Relaxed structures from a DFT study of SiH adsorbed on Co(0001)

They can include metastable forms and reference structures, such as a clean host or a free molecule. Learned potentials proposed many of the starting structures, and made any amorphous part.

A slab (Co64HSi, net moment 102.7 μB), relaxed in rev-vdW-DF2 with the first 32 atoms held:
66
Lattice="9.913 0 0 -4.9565 8.5849 0 0 0 22.5" pbc="T T F"
Co 0 1.431 6
Co 2.478 1.431 6
Co 4.957 1.431 6
Co 7.435 1.431 6
Co -1.239 3.577 6
Co 1.239 3.577 6
Co 3.717 3.577 6
Co 6.196 3.577 6
Co -2.478 5.723 6
Co 0 5.723 6
Co 2.478 5.723 6
Co 4.957 5.723 6
Co -3.717 7.87 6
Co -1.239 7.87 6
Co 1.239 7.87 6
Co 3.717 7.87 6
Co 1.239 0.715 8.001
Co 3.717 0.715 8.001
Co 6.196 0.715 8.001
Co 8.674 0.715 8.001
Co 0 2.862 8.001
Co 2.478 2.862 8.001
Co 4.957 2.862 8.001
Co 7.435 2.862 8.001
Co -1.239 5.008 8.001
Co 1.239 5.008 8.001
Co 3.717 5.008 8.001
Co 6.196 5.008 8.001
Co -2.478 7.154 8.001
Co 0 7.154 8.001
Co 2.478 7.154 8.001
Co 4.957 7.154 8.001
Co 0.012 1.421 10.028
Co 2.477 1.421 10.028
Co 4.96 1.429 10.041
Co 7.443 1.429 10.042
Co -1.238 3.584 10.029
Co 3.726 3.583 10.028
Co 6.201 3.575 10.039
Co -0.006 5.718 10.029
Co 2.493 5.718 10.028
Co -1.235 7.866 10.039
Co 1.245 7.863 10.042
Co 3.722 7.867 10.039
Co 1.244 3.575 10.052
Co -2.474 5.721 10.054
Co 4.962 5.721 10.053
Co -3.713 7.865 10.053
Co 1.242 0.725 12.002
Co 3.72 0.714 11.98
Co 6.198 0.714 11.979
Co 8.677 0.713 11.98
Co -0.054 2.826 11.989
Co 2.536 2.829 11.989
Co 4.959 2.86 11.98
Co 7.438 2.861 11.981
Co -1.226 5 12.002
Co 3.711 5.001 12.002
Co 6.199 5.003 11.989
Co 1.243 5.073 11.989
Co -2.472 7.154 11.989
Co 0.002 7.152 11.981
Co 2.482 7.153 11.98
Co 4.956 7.155 11.989
Si 1.242 3.576 13.646
H 1.233 3.58 15.148

A slab (Co64HSi, net moment 103 μB), relaxed in rev-vdW-DF2 with the first 32 atoms held:
66
Lattice="9.913 0 0 -4.9565 8.5849 0 0 0 22.5" pbc="T T F"
Co 0 1.431 6
Co 2.478 1.431 6
Co 4.957 1.431 6
Co 7.435 1.431 6
Co -1.239 3.577 6
Co 1.239 3.577 6
Co 3.717 3.577 6
Co 6.196 3.577 6
Co -2.478 5.723 6
Co 0 5.723 6
Co 2.478 5.723 6
Co 4.957 5.723 6
Co -3.717 7.87 6
Co -1.239 7.87 6
Co 1.239 7.87 6
Co 3.717 7.87 6
Co 1.239 0.715 8.001
Co 3.717 0.715 8.001
Co 6.196 0.715 8.001
Co 8.674 0.715 8.001
Co 0 2.862 8.001
Co 2.478 2.862 8.001
Co 4.957 2.862 8.001
Co 7.435 2.862 8.001
Co -1.239 5.008 8.001
Co 1.239 5.008 8.001
Co 3.717 5.008 8.001
Co 6.196 5.008 8.001
Co -2.478 7.154 8.001
Co 0 7.154 8.001
Co 2.478 7.154 8.001
Co 4.957 7.154 8.001
Co 0.006 1.432 10.023
Co 2.479 1.428 10.044
Co 4.951 1.432 10.024
Co 7.435 1.429 10.04
Co -1.24 3.576 10.044
Co 1.239 3.575 10.042
Co 3.718 3.575 10.043
Co 6.197 3.576 10.044
Co -2.478 5.721 10.042
Co -0.001 5.722 10.044
Co 2.478 5.714 10.022
Co 4.958 5.722 10.044
Co -3.717 7.866 10.044
Co -1.239 7.866 10.044
Co 1.239 7.868 10.04
Co 3.718 7.868 10.04
Co 1.237 0.714 11.981
Co 3.72 0.714 11.981
Co 6.16 0.736 11.998
Co 8.71 0.736 11.998
Co -0.002 2.86 11.981
Co 2.478 2.86 11.986
Co 4.958 2.859 11.981
Co 7.435 2.851 12.006
Co -1.239 5.007 11.981
Co 1.239 5.009 11.98
Co 3.718 5.009 11.981
Co 6.196 5.007 11.981
Co 2.478 7.11 11.995
Co -2.478 7.153 11.981
Co 0.01 7.158 12.005
Co 4.947 7.159 12.006
Si 2.479 8.582 13.682
H 2.48 8.577 15.184

A slab (Co64HSi, net moment 103 μB), relaxed in rev-vdW-DF2 with the first 32 atoms held:
66
Lattice="9.913 0 0 -4.9565 8.5849 0 0 0 22.5" pbc="T T F"
Co 0 1.431 6
Co 2.478 1.431 6
Co 4.957 1.431 6
Co 7.435 1.431 6
Co -1.239 3.577 6
Co 1.239 3.577 6
Co 3.717 3.577 6
Co 6.196 3.577 6
Co -2.478 5.723 6
Co 0 5.723 6
Co 2.478 5.723 6
Co 4.957 5.723 6
Co -3.717 7.87 6
Co -1.239 7.87 6
Co 1.239 7.87 6
Co 3.717 7.87 6
Co 1.239 0.715 8.001
Co 3.717 0.715 8.001
Co 6.196 0.715 8.001
Co 8.674 0.715 8.001
Co 0 2.862 8.001
Co 2.478 2.862 8.001
Co 4.957 2.862 8.001
Co 7.435 2.862 8.001
Co -1.239 5.008 8.001
Co 1.239 5.008 8.001
Co 3.717 5.008 8.001
Co 6.196 5.008 8.001
Co -2.478 7.154 8.001
Co 0 7.154 8.001
Co 2.478 7.154 8.001
Co 4.957 7.154 8.001
Co 0.004 1.428 10.039
Co 2.49 1.431 10.022
Co 4.961 1.428 10.043
Co 7.433 1.432 10.021
Co -1.233 3.575 10.043
Co 1.243 3.575 10.043
Co 3.721 3.575 10.041
Co 6.201 3.574 10.043
Co -2.471 5.72 10.042
Co 0.005 5.72 10.041
Co 2.482 5.721 10.043
Co 4.962 5.713 10.022
Co -3.712 7.867 10.039
Co -1.233 7.865 10.042
Co 1.244 7.865 10.043
Co 3.722 7.867 10.039
Co 1.278 0.735 11.995
Co 3.718 0.713 11.981
Co 6.2 0.714 11.98
Co 8.639 0.735 11.993
Co 0.003 2.849 12.005
Co 2.479 2.859 11.979
Co 4.959 2.86 11.985
Co 7.438 2.859 11.98
Co -1.236 5.006 11.98
Co 1.241 5.007 11.98
Co 3.72 5.008 11.979
Co 6.198 5.009 11.981
Co 4.959 7.111 11.995
Co -2.485 7.158 12.002
Co 0.003 7.152 11.98
Co 2.491 7.158 12.005
Si 9.909 0.002 13.678
H -4.952 8.582 15.178
